Relaxed surfaces of RuMo2Ti2 (I4/mmm)

Miller indices refer to the conventional cell with roughly a = 3.1 Å, c = 15.6 Å. A slab's termination, or an adsorbate's site, needn't be the most stable one. Unless it was free, the lattice is the bulk crystal's, which may come from another functional.

A (110) slab (12 Mo, 6 Ru and 12 Ti atoms), relaxed in r2SCAN:
30
Lattice="4.3934 0 0 -2.1967 7.8541 0 0 0 25.6835" pbc="T T F"
Ti 2.197 1.496 7.425
Mo 0 3.234 7.385
Mo 2.196 4.62 7.385
Ti 0 6.359 7.425
Ru 0 0 7.507
Mo 2.197 3.182 9.52
Mo 0 4.672 9.52
Ru 2.197 0 9.566
Ti 0 1.522 9.553
Ti 2.197 6.333 9.553
Ru 0 0 11.748
Mo 0 3.188 11.741
Mo 2.196 4.666 11.741
Ti 2.197 1.526 11.755
Ti 0 6.328 11.755
Ru 2.197 0 13.935
Ti 0 1.526 13.928
Mo 2.197 3.188 13.943
Mo 0 4.666 13.943
Ti 2.197 6.328 13.928
Ru 0 0 16.117
Ti 2.197 1.522 16.13
Ti 0 6.333 16.13
Mo 0 3.182 16.163
Mo 2.196 4.672 16.163
Ru 2.197 0 18.176
Ti 0 1.496 18.259
Mo 2.197 3.234 18.299
Mo 0 4.62 18.299
Ti 2.196 6.359 18.259

A (105) slab (12 Mo, 6 Ru and 12 Ti atoms), relaxed in r2SCAN:
30
Lattice="3.1066 0 0 -1.5533 11.0456 0 0 0 25.8226" pbc="T T F"
Mo 1.553 0.019 7.38
Ti 0 6.622 7.406
Mo 1.553 9.062 7.426
Ti 0 2.289 7.492
Ru 1.553 4.505 7.581
Ru 1.553 2.268 9.598
Ti 0 4.463 9.577
Mo 1.553 6.783 9.598
Mo 0 8.941 9.551
Ti 0 0.122 9.655
Ru 1.553 0.119 11.815
Ti 0 2.289 11.795
Mo 1.553 4.566 11.838
Mo 0 6.722 11.75
Ti 1.553 8.995 11.848
Ti 0 0.114 13.975
Mo 0 4.543 13.985
Ti 1.553 6.82 14.028
Ru 0 8.99 14.007
Mo 1.553 2.387 14.072
Mo 0 2.327 16.225
Ti 1.553 4.646 16.245
Ru 0 6.841 16.225
Ti 1.553 8.987 16.168
Mo 1.553 0.168 16.271
Ru 0 4.604 18.242
Ti 1.553 6.82 18.331
Mo 0 0.047 18.397
Ti 1.553 2.487 18.417
Mo 0 9.09 18.442

A (001) slab (4 Mo, 2 Ru and 4 Ti atoms), relaxed in r2SCAN with the first 4 atoms held:
10
Lattice="3.1066 0 0 0 3.1066 0 0 0 28.7355" pbc="T T F"
Ru 1.553 1.553 12.016
Ti 0 0 13.531
Mo 1.553 1.553 15.204
Mo 0 0 16.682
Mo 0 0 7.473
Mo 1.553 1.553 8.837
Ti 0 0 10.501
Ti 1.553 1.553 18.31
Ru 0 0 19.945
Ti 1.553 1.553 21.292

A (103) slab (12 Mo, 6 Ru and 12 Ti atoms), relaxed in r2SCAN with the first 14 atoms held:
30
Lattice="3.1066 0 0 -1.5533 9.1325 0 0 0 30.2482" pbc="T T F"
Mo 1.553 0.05 11.629
Mo 1.553 7.119 12.211
Ti 0 4.888 12.694
Ru 1.553 2.792 13.256
Ti 0 0.696 13.819
Mo 0 7.597 14.301
Mo 1.553 5.534 14.883
Ti 0 3.303 15.365
Ru 1.553 1.207 15.928
Ti 1.553 8.243 16.49
Mo 0 6.012 16.973
Mo 1.553 3.949 17.555
Ti 0 1.718 18.037
Ru 0 8.754 18.6
Ti 0 7.838 7.47
Ru 1.553 6.03 8.076
Ti 0 3.832 8.533
Mo 1.553 1.654 8.935
Mo 1.553 8.73 9.486
Ti 0 6.465 10.067
Ru 1.553 4.332 10.594
Ti 0 2.264 11.157
Ti 1.553 6.654 19.161
Mo 0 4.415 19.672
Mo 1.553 2.332 20.237
Ti 0 0.114 20.706
Ru 0 7.094 21.192
Ti 1.553 5.159 21.775
Mo 0 2.696 22.35
Mo 1.553 0.862 22.804

A (107) slab (12 Mo, 6 Ru and 12 Ti atoms), relaxed in r2SCAN with the first 12 atoms held:
30
Lattice="3.1066 0 0 -1.5533 13.4131 0 0 0 25.1681" pbc="T T F"
Ti 0 8.005 10.542
Mo 1.553 10.243 10.988
Mo 0 12.368 11.276
Ti 0 1.193 11.723
Ru 1.553 3.34 12.042
Ti 0 5.487 12.361
Mo 1.553 7.725 12.807
Mo 0 9.849 13.095
Ti 1.553 12.088 13.542
Ru 1.553 0.822 13.861
Ti 0 2.968 14.18
Mo 1.553 5.207 14.626
Mo 0 2.089 7.43
Mo 1.553 3.976 7.675
Ti 0 6.233 8.14
Ru 1.553 8.353 8.565
Ti 0 10.443 8.756
Mo 1.553 12.772 9.176
Mo 1.553 1.491 9.446
Ti 0 3.696 9.935
Ru 1.553 5.837 10.218
Mo 0 7.312 14.922
Ti 1.553 9.565 15.291
Ru 0 11.763 15.701
Ti 0 0.549 15.987
Mo 1.553 2.758 16.444
Mo 0 4.746 16.711
Ti 1.553 7.09 17.132
Ru 0 9.249 17.322
Ti 1.553 11.184 17.668

A (112) slab (24 Mo, 12 Ru and 24 Ti atoms), relaxed in r2SCAN:
60
Lattice="8.1556 0 0 0 8.7868 0 0 0 27.3931" pbc="T T F"
Ru 0.208 0 7.651
Ti 1.382 2.197 7.926
Ti 1.382 6.59 7.926
Mo 3.099 0 8.279
Mo 3.173 4.393 8.299
Mo 4.472 2.173 8.622
Mo 4.472 6.614 8.622
Ti 6.115 0 9.088
Ti 6.184 4.393 9.066
Ru 7.554 2.212 9.515
Ru 7.554 6.575 9.515
Ti 0.882 0 9.922
Ti 0.88 4.393 9.864
Mo 2.476 2.201 10.301
Mo 2.476 6.585 10.301
Mo 3.913 0 10.704
Mo 3.934 4.393 10.686
Ti 5.506 2.196 11.16
Ti 5.506 6.591 11.16
Ru 6.952 0 11.594
Ru 6.964 4.393 11.565
Ti 0.278 2.205 12.009
Ti 0.278 6.582 12.009
Mo 1.887 4.393 12.435
Mo 1.889 0 12.451
Mo 3.314 2.202 12.831
Mo 3.314 6.584 12.831
Ti 4.914 0 13.288
Ti 4.918 4.393 13.284
Ru 6.381 2.204 13.697
Ru 6.381 6.582 13.697
Ti 7.847 0 14.105
Ti 7.843 4.393 14.109
Mo 1.292 2.202 14.562
Mo 1.292 6.584 14.562
Mo 2.716 0 14.942
Mo 2.719 4.393 14.958
Ti 4.328 2.205 15.384
Ti 4.328 6.582 15.384
Ru 5.809 0 15.799
Ru 5.797 4.393 15.829
Ti 7.255 2.196 16.233
Ti 7.255 6.591 16.233
Mo 0.693 0 16.69
Mo 0.671 4.393 16.707
Mo 2.13 2.201 17.092
Mo 2.13 6.585 17.092
Ti 3.723 0 17.471
Ti 3.725 4.393 17.529
Ru 5.207 2.212 17.878
Ru 5.207 6.575 17.878
Ti 6.646 0 18.305
Ti 6.577 4.393 18.327
Mo 0.133 2.173 18.771
Mo 0.133 6.614 18.771
Mo 1.506 0 19.114
Mo 1.432 4.393 19.094
Ti 3.224 2.197 19.467
Ti 3.224 6.59 19.467
Ru 4.398 0 19.742

A (215) slab (16 Mo, 8 Ru and 16 Ti atoms), relaxed in r2SCAN:
40
Lattice="6.9466 0 0 -3.4733 8.5879 0 0 0 23.639" pbc="T T F"
Ti 3.364 0.099 7.484
Ti 0.683 3.252 7.54
Mo 2.793 5.172 7.508
Mo -2.176 6.656 7.491
Ru 5.563 1.677 7.645
Ti 0.649 0.531 8.631
Mo -0.009 5.717 8.59
Mo 2.05 7.335 8.614
Ru 2.727 2.228 8.671
Ti 4.863 3.896 8.679
Ti 4.868 1.142 9.91
Ru 0.025 2.83 9.929
Ti 2.103 4.508 9.912
Mo 4.168 6.277 9.886
Mo -0.698 7.928 9.909
Mo 1.387 6.845 11.146
Ti 2.086 1.707 11.158
Ru 4.176 3.376 11.189
Ti -0.687 5.037 11.194
Mo 3.466 8.481 11.211
Ti -0.703 2.268 12.445
Mo -1.382 7.411 12.428
Mo 4.171 0.46 12.493
Ru 1.382 3.929 12.45
Ti 3.471 5.597 12.481
Ti 3.454 2.797 13.727
Ru -1.414 4.475 13.71
Ti 0.689 6.163 13.729
Mo 2.782 7.964 13.73
Mo 1.389 1.028 13.753
Mo 5.567 1.588 15.049
Ti 0.695 3.409 14.96
Ru 2.83 5.077 14.968
Ti -2.038 6.774 15.008
Mo 0.034 8.557 15.025
Ru -0.006 5.628 15.994
Mo 0.787 0.648 16.148
Mo 2.764 2.133 16.131
Ti 4.874 4.052 16.099
Ti 2.193 7.206 16.155

A (118) slab (14 Mo, 7 Ru and 14 Ti atoms), relaxed in r2SCAN:
35
Lattice="4.3934 0 0 2.1967 11.7854 0 0 0 24.5852" pbc="T T F"
Mo 4.393 2.181 7.547
Ti 2.197 11.13 7.72
Ru 2.197 8.567 8.142
Ti 2.197 5.844 8.35
Mo 2.197 3.099 8.525
Mo 2.197 0.51 8.804
Ti 4.393 9.46 9.023
Ru 4.393 6.824 9.396
Ti 4.393 4.222 9.636
Mo 4.393 1.489 9.916
Mo 2.197 10.651 10.272
Ti 2.197 7.909 10.503
Ru 2.197 5.238 10.792
Ti 2.197 2.592 11.165
Mo 4.393 11.638 11.377
Mo 4.393 8.999 11.747
Ti 4.393 6.242 11.947
Ru 4.393 3.596 12.293
Ti 4.393 0.951 12.638
Mo 2.197 9.979 12.838
Mo 2.197 7.34 13.208
Ti 2.197 4.601 13.42
Ru 2.197 1.955 13.794
Ti 4.393 11.069 14.083
Mo 4.393 8.328 14.314
Mo 4.393 5.704 14.67
Ti 4.393 2.971 14.949
Ru 4.393 0.369 15.189
Ti 2.197 9.518 15.562
Mo 2.197 6.682 15.781
Mo 2.197 4.094 16.06
Ti 2.197 1.349 16.235
Ru 4.393 10.411 16.443
Ti 4.393 7.849 16.865
Mo 4.393 5.012 17.039

A (1 1 10) slab (16 Mo, 8 Ru and 16 Ti atoms), relaxed in r2SCAN:
40
Lattice="4.3934 0 0 0 13.5028 0 0 0 23.7341" pbc="T T F"
Ti 0 5.375 7.467
Mo 0 8.296 7.535
Mo 0 10.834 7.501
Ti 0 13.492 7.604
Ru 0 2.797 7.651
Ti 2.197 3.601 8.615
Mo 2.197 9.119 8.625
Ru 2.197 0.92 8.722
Mo 2.197 6.456 8.669
Ti 2.197 11.811 8.715
Ti 0 1.892 9.923
Mo 0 7.323 9.867
Mo 0 4.659 9.969
Ti 0 10.069 9.983
Ru 0 12.712 9.973
Ti 2.197 0.088 11.2
Mo 2.197 5.519 11.171
Ti 2.197 8.26 11.249
Ru 2.197 10.927 11.236
Mo 2.197 2.849 11.277
Mo 0 3.709 12.458
Ti 0 6.47 12.534
Ru 0 9.133 12.498
Ti 0 11.801 12.486
Mo 0 1.04 12.563
Mo 2.197 1.899 13.765
Ti 2.197 4.666 13.812
Ru 2.197 7.349 13.761
Ti 2.197 9.992 13.751
Mo 2.197 12.738 13.867
Ru 0 5.638 15.013
Ti 0 8.25 15.019
Mo 0 0.103 15.065
Ti 0 2.957 15.119
Mo 0 10.942 15.109
Ru 2.197 3.761 16.083
Ti 2.197 6.569 16.13
Mo 2.197 9.227 16.233
Mo 2.197 11.765 16.199
Ti 2.197 1.183 16.267
